Relaxed structures: amorphous SiO2/HfO2 with an oxide layer of 50% La and 50% V

Each slab has the added oxide between SiO2 below and HfO2 above. Learned potentials melted, quenched and relaxed it. DFT then relaxed only its middle, for up to 12 steps.

A slab (Hf24La4O112Si24V4), relaxed in r2SCAN:
168
Lattice="10.5 0 0 0 10.5 0 0 0 30" pbc="T T F"
O 3.967 4.629 5.274
O 3.258 1.998 5.509
O 1.226 3.705 5.565
O 4.621 7.228 5.607
Si 2.859 3.557 5.869
O 6.643 5.344 5.937
Si 5.016 5.669 6.021
O 9.648 1.973 6.337
O 9.304 4.615 6.317
O 6.356 9.007 6.271
O 3.869 9.921 6.326
O 8.404 7.239 6.375
Si 10.417 3.417 6.548
Si 4.815 8.59 6.541
O 8.76 9.915 6.498
Si 8.084 5.656 6.702
Si 3.644 0.997 6.756
Si 7.81 8.662 6.903
Si 8.967 0.831 7.286
O 5.014 1.647 7.344
O 2.965 3.715 7.48
O 4.716 5.544 7.599
O 7.546 1.38 7.844
O 2.458 1.23 7.898
O 0.539 3.223 8.066
O 4.599 8.04 8.07
O 8.011 5.58 8.33
O 2.336 6.853 8.254
Si 2.073 2.758 8.432
Si 6.07 1.26 8.491
Si 3.93 6.607 8.496
O 7.625 8.585 8.536
O 9.85 0.458 8.58
O 5.637 10.237 8.86
O 10.43 6.488 9.054
O 0.984 8.976 9.146
Si 1.228 7.39 9.336
Si 9.061 5.803 9.525
Si 6.535 9.142 9.626
O 5.902 2.19 9.772
Si 0.099 10.186 9.817
O 2.521 3.113 9.918
O 4.303 6.145 10.012
O 9.382 4.43 10.306
O 8.29 6.797 10.545
O 5.602 8.226 10.562
O 0.746 0.892 10.713
O 7.394 9.897 10.756
O 1.671 7.185 10.863
O 9.818 9.336 10.995
Si 5.953 2.553 11.339
Si 4.99 6.924 11.267
Si 2.96 3.453 11.44
O 7.327 3.388 11.529
O 4.567 3.343 11.654
Si 8.851 3.882 11.747
O 2.478 4.915 11.886
Si 8.473 9.464 11.855
O 6.226 6.232 12.081
Si 7.821 6.539 12.058
Si 0.689 1.673 12.172
O 9.933 2.765 12.195
Si 2.308 6.489 12.168
O 6.05 1.251 12.296
O 2.12 2.418 12.341
O 3.812 7.136 12.36
O 8.665 5.28 12.661
O 8.126 8.043 12.72
O 8.414 0.136 12.958
O 0.606 0.68 13.426
Si 7.117 1.032 13.509
O 1.4 6.754 13.458
O 7.469 2.444 14.176
O 6.622 0.101 14.74
O 0.098 4.513 15.032
O 10.229 8.852 15.038
Hf 0.346 6.936 15.128
Hf 0.367 0.384 15.361
La 7.73 8.641 15.39
O 1.516 2.16 15.759
O 3.496 4.08 15.845
O 9.04 6.531 15.836
O 9.571 1.72 16.011
O 6.449 6.766 15.953
O 4.469 1.628 16.107
V 0.07 3.433 16.249
La 6.911 2.091 16.311
V 3.156 2.554 16.472
O 1.738 7.086 16.526
La 4.343 6.024 16.668
O 1.538 10.175 16.81
O 4.02 8.638 16.955
O 8.908 3.965 17.145
Hf 7.72 5.737 17.165
O 6.068 4.4 17.307
O 6.389 9.691 17.265
O 1.075 4.212 17.382
O 8.991 9.533 17.481
Hf 1.944 8.6 17.776
V 5.248 8.892 18.144
O 3.1 2.581 18.21
O 8.381 7.093 18.505
O 5.726 7.176 18.526
O 7.207 2.376 18.769
O 0.172 2.32 18.913
O 3.793 4.917 18.957
O 0.318 8.02 18.969
V 9.009 8.829 18.952
Hf 8.97 3.45 19.232
O 3.353 8.009 19.205
Hf 1.813 3.788 19.324
Hf 5.669 3.911 19.411
O 7.528 4.959 19.437
O 4.832 10.14 19.409
O 10.312 4.906 19.673
O 7.314 8.934 19.654
O 9.451 10.209 20.022
O 1.875 10.384 20.013
Hf 7.038 6.905 20.284
La 7.012 0.708 20.384
Hf 0.355 1.132 20.515
Hf 3.763 6.363 20.495
Hf 0.316 6.638 20.531
O 1.999 5.4 20.619
O 5.533 5.44 20.74
Hf 3.418 9.462 20.69
O 5.51 2.575 20.882
O 8.996 2.346 20.957
O 1.767 2.589 20.963
O 8.964 7.421 21.008
O 2.037 7.873 21.14
O 5.198 7.956 21.079
O 0.168 1.222 22.656
O 3.673 1.223 22.661
O 7.169 1.225 22.659
O 0.171 6.472 22.657
O 3.672 6.473 22.659
O 7.166 6.473 22.661
O 0.172 3.748 22.852
O 3.674 3.75 22.852
O 7.167 3.751 22.853
O 0.17 9 22.851
O 3.673 8.999 22.852
O 7.168 9.001 22.851
Hf 1.923 2.634 23.139
Hf 5.42 2.632 23.143
Hf 8.919 2.634 23.141
Hf 1.921 7.885 23.138
Hf 5.421 7.883 23.142
Hf 8.92 7.885 23.14
Hf 0.172 5.22 24.24
Hf 3.672 5.219 24.243
Hf 7.169 5.219 24.245
Hf 0.171 10.472 24.241
Hf 3.673 10.469 24.243
Hf 7.171 10.47 24.243
O 1.917 1.265 24.613
O 5.424 1.263 24.619
O 8.923 1.264 24.616
O 1.918 6.513 24.61
O 5.42 6.512 24.617
O 8.922 6.511 24.611
O 1.924 4.072 24.666
O 5.419 4.069 24.674
O 8.92 4.07 24.667
O 1.923 9.324 24.665
O 5.421 9.32 24.67
O 8.92 9.322 24.667

A slab (Hf24La4O112Si24V4), relaxed in r2SCAN:
168
Lattice="10.5 0 0 0 10.5 0 0 0 30" pbc="T T F"
O 2.502 4.258 5.11
O 5.231 5.897 5.332
O 10.445 3.09 5.528
Si 3.899 4.96 5.759
O 7.493 2.953 5.954
O 7.966 6.501 5.989
Si 1.437 3.488 6.123
O 4.702 3.563 6.087
Si 9.06 3.06 6.469
Si 6.396 6.218 6.476
O 0.376 6.528 6.502
O 3.147 6.063 6.732
O 2.119 2.193 6.787
Si 6.14 3.351 6.836
Si 9.309 6.097 6.872
O 9.16 4.525 7.113
O 5.918 7.503 7.332
O 6.425 4.864 7.413
Si 1.668 5.991 7.422
O 9.197 1.808 7.502
O 1.319 4.409 7.483
O 5.834 2.175 7.906
O 5.696 10.062 8.07
O 3.481 0.656 8.152
Si 2.323 1.757 8.339
O 9.209 6.753 8.32
Si 6.169 8.598 8.491
Si 5.029 0.92 8.57
O 7.749 8.847 8.682
O 0.892 1.212 8.861
O 1.892 6.64 8.902
Si 9.854 1.72 8.984
Si 8.809 7.87 9.364
O 2.904 2.713 9.508
O 9.757 3.155 9.752
O 10.014 8.752 9.927
O 9.193 0.678 10.037
O 5.637 8.123 9.96
O 5 1.264 10.163
Si 1.814 6.117 10.429
O 1.3 4.591 10.493
O 8.028 7.125 10.56
Si 3.995 2.439 10.695
O 4.82 3.843 10.732
Si 9.872 10.009 10.946
Si 10.478 3.835 11.033
O 3.337 6.158 10.966
Si 6.545 7.436 11.131
O 0.771 6.956 11.345
Si 4.53 5.232 11.498
O 5.93 6.005 11.486
O 0.852 10.331 11.529
O 9.535 4.979 11.738
O 3.385 2.119 12.148
O 0.419 2.784 12.172
O 8.908 9.71 12.221
Si 10.253 6.288 12.438
O 6.749 8.28 12.491
O 4.306 4.799 13.017
O 9.147 7.245 13.079
Si 8.214 8.579 13.157
V 1.486 10.179 13.192
O 3.239 10.333 13.298
O 5.58 1.416 13.354
Si 3.986 1.31 13.494
O 8.789 2.164 13.549
Si 10.361 2.334 13.649
La 6.866 3.199 13.649
O 0.756 5.73 13.561
O 1.047 8.806 13.849
O 0.654 0.965 14.065
Si 4.057 5.157 14.565
O 8.001 8.929 14.726
O 0.251 3.442 14.794
Si 1.037 4.837 14.853
O 3.553 1.824 14.956
O 2.605 4.536 14.952
O 4.176 6.681 14.998
O 7.902 4.893 15.127
O 5.188 4.259 15.301
O 0.53 5.765 16.115
O 7.462 2.543 16.155
V 7.603 5.075 16.729
Hf 7.827 8.674 16.653
La 4.239 2.843 16.834
O 7.155 6.776 16.82
La 4.499 7.061 17.135
O 2.075 7.732 17.099
O 8.449 0.143 17.307
V 0.658 6.97 17.337
O 9.769 8.047 17.295
O 5.988 9.102 17.338
V 7.645 1.701 17.54
O 9.067 4.777 17.549
O 3.055 4.747 17.608
O 6.255 4.394 17.751
O 6.115 1.188 17.949
O 0.724 6.054 18.909
O 8.291 2.572 19.033
O 1.177 0.809 19.315
O 4.19 8.592 19.325
O 7.68 8.63 19.317
Hf 5.866 9.808 19.299
La 9.759 9.928 19.254
O 4.187 0.621 19.386
O 4.481 5.987 19.382
O 1.112 8.619 19.444
O 4.347 3.355 19.466
O 0.899 3.547 19.478
Hf 2.657 4.675 19.508
Hf 9.655 4.692 19.537
O 7.796 5.643 19.628
Hf 6.001 4.748 19.79
Hf 2.604 9.999 19.911
O 6.378 0.865 20.667
Hf 4.401 1.987 20.929
Hf 0.936 2.089 20.908
O 2.526 6.182 20.938
Hf 7.855 7.314 20.907
O 9.636 0.949 21.048
Hf 7.98 2.023 21.022
O 9.725 6.158 20.98
Hf 0.849 7.343 20.962
Hf 4.361 7.328 20.973
O 6.197 3.378 21.335
O 9.522 3.512 21.312
O 6.07 6.202 21.295
O 5.992 8.737 21.274
O 2.641 0.895 21.382
O 2.676 3.406 21.357
O 9.592 8.625 21.37
O 2.663 8.687 21.478
O 0.869 2.306 23.048
O 4.366 2.306 23.049
O 7.868 2.308 23.048
O 0.87 7.556 23.05
O 4.367 7.556 23.052
O 7.871 7.557 23.051
O 0.874 4.833 23.245
O 4.373 4.832 23.245
O 7.874 4.835 23.242
O 0.873 10.082 23.244
O 4.372 10.082 23.245
O 7.873 10.083 23.242
Hf 2.622 3.717 23.535
Hf 6.123 3.719 23.532
Hf 9.623 3.72 23.532
Hf 2.622 8.968 23.536
Hf 6.122 8.97 23.534
Hf 9.622 8.969 23.535
Hf 0.873 1.055 24.632
Hf 4.373 1.055 24.633
Hf 7.873 1.055 24.631
Hf 0.875 6.304 24.635
Hf 4.375 6.303 24.635
Hf 7.874 6.304 24.634
O 2.619 2.347 25.008
O 6.12 2.349 25.004
O 9.62 2.349 25.004
O 2.62 7.597 25.01
O 6.12 7.598 25.006
O 9.622 7.599 25.008
O 2.625 5.156 25.06
O 6.125 5.157 25.058
O 9.624 5.157 25.058
O 2.623 10.406 25.059
O 6.124 10.407 25.058
O 9.622 10.407 25.058

A slab (Hf24La4O112Si24V4), relaxed in r2SCAN:
168
Lattice="10.5 0 0 0 10.5 0 0 0 30" pbc="T T F"
O 4.016 4.548 5.442
O 9.2 5.596 5.514
O 5.059 8.904 5.523
O 6.581 5.103 5.648
O 1.372 5.433 5.561
O 3.246 7.139 5.621
O 7.426 7.683 5.687
O 5.934 2.507 5.806
O 7.062 10.428 5.76
O 8.515 2.015 5.909
O 2.529 9.743 5.9
Si 2.9 5.617 6.029
O 0.161 3.307 6.082
Si 5.436 4.038 6.113
Si 7.759 6.128 6.096
O 0.315 0.647 6.212
Si 0.003 4.905 6.235
Si 3.629 8.592 6.193
Si 6.535 8.962 6.189
Si 7.073 1.446 6.339
Si 9.963 1.967 6.612
Si 1.467 10.311 6.985
O 5.168 4.098 7.729
O 2.956 5.472 7.655
O 7.894 6.068 7.707
O 0.84 8.974 7.703
O 10.377 5.223 7.834
O 3.792 8.636 7.829
O 6.391 8.9 7.828
O 7.075 1.338 7.958
O 2.117 0.875 8.059
O 9.82 1.981 8.232
O 5.305 6.587 8.188
O 4.625 1.343 8.537
Si 4.356 5.309 8.453
Si 5.158 8.145 8.57
Si 9.157 5.873 8.687
Si 10.444 8.72 9.031
O 9.404 9.964 9.058
Si 6.127 1.573 9.233
O 9.683 7.31 9.207
Si 3.13 1.303 9.26
Si 9.856 0.98 9.524
O 8.562 4.92 9.843
O 6.508 3.021 9.933
O 3.889 5.114 9.934
O 2.832 2.747 9.954
O 5.007 8.406 10.134
O 0.721 0.759 10.338
O 0.978 8.688 10.301
O 6.462 0.434 10.39
O 3.052 0.204 10.461
O 8.767 1.483 10.614
Si 7.344 4.226 10.671
Si 2.989 4.094 10.841
O 6.257 5.335 11.141
Si 1.655 10.027 11.088
O 1.659 4.847 11.304
Si 7.747 0.471 11.399
Si 4.38 8.33 11.611
O 2.844 8.819 11.864
O 8.617 9.66 11.868
O 8.081 3.8 12.046
O 4.179 6.736 11.994
O 4.044 4.05 12.112
Si 5.049 5.339 12.236
La 1.437 6.864 12.243
O 0.752 9.987 12.526
O 5.45 9.111 12.559
O 7.384 1.172 12.824
Si 9.781 9.435 13.013
V 8.372 2.599 13.275
O 9.972 7.827 13.349
O 9.979 2.416 13.646
O 5.613 5.402 13.73
Si 5.532 8.886 14.164
O 4.331 7.808 14.502
O 9.373 9.911 14.531
O 1.924 6.942 14.631
O 7.829 3.122 14.726
O 6.84 8.039 14.672
O 5.17 10.127 15.131
Hf 5.69 6.434 15.395
Hf 9.581 8.129 15.528
O 1.554 4.356 15.593
O 10.041 6.049 15.782
V 1.3 5.955 15.883
La 9.902 3.32 15.958
La 3.042 8.86 16.148
O 7.083 5.118 16.208
O 5.785 2.45 16.262
O 4.58 4.916 16.468
La 6.911 0.289 16.587
O 0.672 8.47 16.642
V 5.917 3.985 16.838
O 8.23 8.432 16.933
O 1.046 1.743 16.997
O 4.886 7.583 17.011
O 8.617 1.79 17.173
O 1.955 6.428 17.423
O 3.19 0.48 18.054
V 2.04 1.715 18.288
O 2.736 3.259 18.631
O 9.774 3.792 18.559
O 6.503 3.899 18.57
O 6.554 1.26 18.724
O 6.374 9.201 18.709
Hf 1.002 7.676 18.808
O 2.95 8.536 18.77
O 9.98 9.194 18.804
Hf 8.117 2.552 18.924
Hf 8.201 8.053 18.896
Hf 4.908 7.673 18.973
O 9.634 6.64 19.182
O 6.758 6.7 19.481
O 4.358 5.9 19.695
O 1.289 0.931 19.782
O 1.431 6.026 19.979
Hf 2.877 4.545 20.183
Hf 10.118 4.881 20.155
Hf 3.04 10.122 20.187
Hf 6.328 0.034 20.259
O 8.556 1.172 20.312
Hf 6.188 4.922 20.272
Hf 10.059 10.362 20.357
O 4.541 0.828 20.474
O 8.128 4.008 20.648
O 4.698 8.83 20.713
O 1.199 8.936 20.718
O 8.202 9.069 20.71
O 1.118 3.637 20.791
O 4.674 3.688 20.802
O 2.927 4.875 22.375
O 6.429 4.876 22.374
O 9.927 4.875 22.374
O 2.926 10.127 22.387
O 6.428 10.126 22.384
O 9.925 10.127 22.389
O 2.927 2.346 22.574
O 6.424 2.348 22.575
O 9.925 2.348 22.576
O 2.927 7.601 22.579
O 6.425 7.6 22.578
O 9.927 7.6 22.579
Hf 1.177 3.462 22.856
Hf 4.676 3.461 22.858
Hf 8.175 3.462 22.857
Hf 1.177 8.715 22.871
Hf 4.677 8.713 22.869
Hf 8.176 8.714 22.87
Hf 2.926 0.878 23.969
Hf 6.426 0.876 23.968
Hf 9.925 0.88 23.97
Hf 2.926 6.123 23.961
Hf 6.425 6.123 23.961
Hf 9.925 6.122 23.961
O 1.176 4.827 24.331
O 4.677 4.827 24.331
O 8.179 4.828 24.331
O 1.177 10.081 24.346
O 4.68 10.079 24.343
O 8.174 10.081 24.345
O 1.176 2.023 24.386
O 4.674 2.021 24.389
O 8.174 2.023 24.387
O 1.176 7.267 24.39
O 4.675 7.267 24.391
O 8.174 7.268 24.39

A slab (Hf24La4O112Si24V4), relaxed in r2SCAN:
168
Lattice="10.5 0 0 0 10.5 0 0 0 30" pbc="T T F"
O 4.233 2.712 5.322
O 6.726 3.791 5.252
O 1.91 1.123 5.711
O 9.252 4.657 5.748
Si 5.255 3.833 5.937
O 4.84 5.424 5.916
O 0.233 6.815 6.065
O 0.331 9.541 6.087
Si 3.357 1.663 6.238
Si 7.985 3.82 6.28
O 4.16 0.255 6.466
O 8.543 8.26 6.54
O 8.288 2.269 6.598
Si 10.364 5.351 6.703
Si 10.164 8.204 6.7
Si 1.011 0.326 6.813
O 1.026 4.237 6.846
O 6.202 9.382 6.939
O 4.175 7.852 7.072
Si 4.406 6.244 7.281
Si 4.647 9.438 7.319
O 10.489 1.35 7.518
O 2.946 2.609 7.519
O 5.408 3.419 7.534
Si 7.622 9.087 7.593
O 7.623 4.59 7.67
O 3.037 5.492 7.672
Si 8.918 1.454 7.836
Si 2.288 4.052 7.847
O 8.337 10.475 7.93
O 1.908 10.267 8.037
O 9.9 5.67 8.235
O 10.433 8.205 8.314
Si 6.268 4.406 8.523
O 5.475 5.844 8.49
O 4.267 9.809 8.86
O 7.386 8.302 8.979
O 8.599 2.178 9.234
Si 10.288 6.881 9.241
Si 2.756 10.004 9.377
O 2.06 4.051 9.475
O 6.676 3.75 9.961
O 0.946 6.353 10.159
O 2.344 8.664 10.159
O 2.642 0.757 10.363
Si 8.194 3.199 10.431
O 9.177 7.237 10.421
Si 2.068 5.265 10.54
Si 7.706 7.948 10.483
O 3.344 6.233 10.707
O 9.125 4.437 10.756
O 6.649 6.908 11.151
Si 2.922 7.719 11.358
O 0.294 1.233 11.473
O 7.77 9.217 11.483
Si 1.901 0.978 11.774
O 8.351 2.26 11.827
O 4.402 8.246 11.827
O 1.605 4.801 12.024
O 2.49 2.39 12.332
Si 5.563 7.255 12.344
Si 9.762 1.882 12.54
O 1.841 7.591 12.518
La 9.526 5.749 12.573
O 2.094 10.372 12.88
Si 1.654 3.554 13.041
Si 7.665 9.148 13.12
O 0.033 3.239 13.171
O 5.054 6.019 13.221
O 6.491 8.033 13.483
O 7.022 0.077 13.587
O 9.025 8.623 13.757
O 9.734 0.919 13.861
O 7.877 5.382 13.991
La 0.905 8.924 14.094
O 2.361 3.821 14.454
O 0.332 6.375 14.516
Hf 6.242 5.892 14.833
V 6.451 0.772 15.101
O 4.832 1.466 15.08
O 7.679 1.882 15.535
Hf 3.853 3.117 15.518
O 5.234 4.382 15.631
Hf 9.654 1.447 15.797
O 1.267 0.529 16.139
V 0.03 6.519 16.172
O 6.503 10.044 16.165
O 10.342 3.175 16.302
O 6.03 7.144 16.393
O 10.489 8.2 16.398
O 2.631 8.689 16.535
O 8.953 6.152 16.583
O 1.33 5.654 17.056
O 9.084 0.187 17.21
La 8.053 8.335 17.155
O 3.004 3.211 17.335
V 2.077 10.051 17.294
Hf 1.019 3.809 17.694
La 4.414 7.559 18.045
O 3.606 10.409 18.291
O 0.939 9.723 18.54
O 7.473 4.918 18.745
O 0.378 2.01 18.786
O 5.52 2.268 18.838
O 6.265 8.649 18.801
O 10.138 4.893 18.958
O 4.818 5.414 18.953
O 8.273 2.356 19.062
Hf 9.322 0.446 19.185
Hf 4.09 3.574 19.16
O 9.004 8.97 19.418
V 8.605 4.011 19.504
O 2.09 4.06 19.725
O 1.988 7.139 19.743
Si 3.71 0.29 19.91
O 3.087 1.8 20.027
Hf 0.985 8.786 20.409
O 7.701 0.325 20.501
Hf 6.572 1.998 20.473
Hf 0.89 5.622 20.472
Hf 6.257 5.609 20.528
Hf 1.176 2.186 20.575
O 7.763 6.871 20.607
Hf 7.099 8.707 20.561
O 2.704 9.774 20.614
O 5.086 0.343 20.802
O 0.082 0.362 20.892
O 5.071 3.707 20.994
O 7.676 3.873 20.978
O 5.235 7.283 20.992
O 10.379 3.692 21.062
O 10.351 7.214 21.084
O 1.067 1.982 22.644
O 6.317 1.984 22.643
O 1.064 5.472 22.645
O 6.316 5.474 22.645
O 1.063 8.973 22.642
O 6.312 8.978 22.64
O 3.789 1.974 22.844
O 9.038 1.976 22.838
O 3.787 5.472 22.845
O 9.037 5.475 22.841
O 3.784 8.97 22.838
O 9.036 8.976 22.832
Hf 4.898 0.222 23.126
Hf 10.15 0.226 23.124
Hf 4.904 3.724 23.132
Hf 10.153 3.725 23.128
Hf 4.899 7.222 23.128
Hf 10.15 7.225 23.125
Hf 2.314 1.972 24.231
Hf 7.565 1.974 24.228
Hf 2.313 5.47 24.233
Hf 7.565 5.475 24.231
Hf 2.312 8.968 24.229
Hf 7.564 8.974 24.224
O 1.016 0.226 24.598
O 6.268 0.228 24.597
O 8.709 0.222 24.649
O 1.02 3.724 24.606
O 6.271 3.727 24.607
O 1.016 7.221 24.601
O 6.268 7.229 24.599
O 8.709 7.228 24.65
O 3.457 0.217 24.651
O 3.462 3.72 24.657
O 8.712 3.723 24.651
O 3.458 7.222 24.656

A slab (Hf24La4O112Si24V4), relaxed in r2SCAN:
168
Lattice="10.5 0 0 0 10.5 0 0 0 30" pbc="T T F"
O 2.177 1.953 5.052
O 4.917 3.121 5.314
O 10.025 1.533 5.47
O 7.594 2.522 5.566
O 1.139 9.95 5.572
O 7.888 10.375 5.699
Si 1.027 1.058 5.83
Si 3.613 2.255 5.825
O 4.228 0.771 5.999
Si 8.544 1.323 6.115
O 7.317 7.693 6.096
Si 6.32 3.353 6.151
O 6.665 4.953 6.159
O 0.892 7.412 6.311
O 9.104 5.886 6.432
O 3.289 8.769 6.45
Si 1.653 8.799 6.619
O 0.946 4.78 6.653
Si 7.544 6.204 6.739
Si 7.343 9.203 6.699
Si 0.102 6.146 6.961
Si 4.272 9.977 6.969
O 3.107 3.1 7.125
O 5.803 9.532 7.091
O 1.308 1.248 7.436
O 6.145 2.661 7.63
Si 2.081 4.221 7.66
O 8.712 1.345 7.76
O 3.034 5.487 8.016
O 8.376 9.32 7.979
O 1.35 9.315 8.161
O 7.179 6.339 8.318
O 3.615 0.023 8.354
Si 2.012 0.276 8.547
O 10.498 6.438 8.54
Si 8.544 0.18 8.883
O 1.163 4.011 9.008
Si 5.799 2.924 9.211
O 4.971 4.285 9.258
O 4.746 6.845 9.337
Si 3.934 5.484 9.359
Si 6.342 6.975 9.525
O 6.407 8.566 9.509
Si 0.113 5.172 9.565
O 9.098 4.69 9.708
O 7.278 0.364 9.884
O 1.901 1.088 9.916
O 9.754 0.051 9.98
O 7.144 3.11 10.035
O 4.928 1.855 10.067
Si 8.477 3.614 10.725
Si 6.679 9.584 10.697
O 9.586 2.454 10.806
O 3.204 5.421 10.805
O 0.644 5.532 11.044
O 6.827 6.415 10.959
Si 9.77 0.953 11.361
Si 1.996 1.638 11.432
O 5.318 10.084 11.417
Si 4.902 1.161 11.542
O 1.922 3.239 11.633
Si 1.962 4.846 11.693
O 7.587 8.776 11.765
O 0.709 0.922 12.127
O 3.387 1.174 12.092
O 8.194 4.12 12.221
Si 7.25 7.268 12.318
O 8.588 0.612 12.398
O 5.934 1.83 12.602
O 8.601 6.596 12.919
O 2.21 5.471 13.164
O 1.943 9.028 13.22
Si 8.771 5.055 13.409
O 6.046 7.298 13.362
La 3.733 7.479 13.419
V 7.326 1.15 13.539
O 10.308 4.655 13.735
V 1.478 10.06 14.513
O 6.903 10.415 14.545
O 8.035 2.215 14.551
O 7.816 4.854 14.705
V 1.143 5.304 14.793
O 0.083 0.455 14.95
O 2.74 0.493 15.037
O 4.351 8.402 15.357
O 2.704 6.332 15.482
O 5.052 4.602 15.62
O 1.708 4.046 15.728
O 0.146 6.316 15.672
O 8.703 8.739 15.901
O 1.363 8.882 15.895
V 6.722 4.707 16.058
La 6.512 8.535 16.241
La 8.813 0.913 16.526
Hf 3.429 4.876 16.805
Hf 3.015 8.097 16.815
O 6.846 6.124 16.867
Hf 10.163 7.954 16.909
O 7.134 3.4 17.138
La 1.963 1.071 17.27
O 3.451 2.911 17.471
O 0.041 2.306 17.609
O 7.067 10.371 17.692
O 3.636 9.711 17.835
O 3.969 6.646 17.855
O 10.163 9.813 17.879
O 1.464 7.516 18.115
O 9.215 6.796 18.221
O 1.907 4.794 18.549
O 5.134 4.74 18.608
Hf 0.274 3.524 19.138
Hf 6.891 3.747 19.167
O 5.971 8.206 19.195
O 8.838 3.875 19.266
Hf 3.618 3.409 19.419
Hf 7.035 10.002 19.604
O 1.708 10.278 19.556
O 1.902 2.324 19.709
O 5.38 2.478 19.682
Hf 5.098 6.542 19.727
Hf 3.554 9.651 19.849
O 8.78 0.824 19.865
Hf 1.765 6.562 19.873
Hf 10.284 9.792 19.86
Hf 8.974 6.749 20.136
O 5.24 0.131 20.22
O 8.428 8.667 20.182
O 6.982 5.547 20.338
O 3.442 7.741 20.33
O 0.139 5.333 20.447
O 0.252 7.863 20.441
O 3.478 5.209 20.49
O 0.022 2.866 21.277
O 7.14 2.913 21.283
O 3.598 2.786 21.496
O 3.316 0.303 21.642
O 0.087 0.371 21.67
O 7.128 0.397 21.705
Hf 5.388 1.718 21.715
Hf 8.81 1.764 21.814
Hf 1.794 1.835 21.877
O 1.797 6.266 22.259
O 5.299 6.265 22.253
O 8.811 6.262 22.257
Hf 0.069 4.728 22.457
Hf 3.568 4.731 22.455
Hf 7.073 4.729 22.455
O 1.802 8.836 22.935
O 5.307 8.838 22.923
O 8.802 8.832 22.938
O 1.817 3.743 22.954
O 5.319 3.745 22.952
O 8.817 3.739 22.962
Hf 0.047 9.935 23.482
Hf 3.549 9.937 23.472
Hf 7.05 9.937 23.484
O 1.807 0.773 23.637
O 5.306 0.772 23.64
O 8.808 0.769 23.655
Hf 1.804 7.168 24.064
Hf 5.305 7.173 24.059
Hf 8.808 7.165 24.065
O 0.059 5.914 24.202
O 3.558 5.918 24.196
O 7.058 5.92 24.193
O 0.054 8.355 24.784
O 3.56 8.359 24.775
O 7.048 8.358 24.784
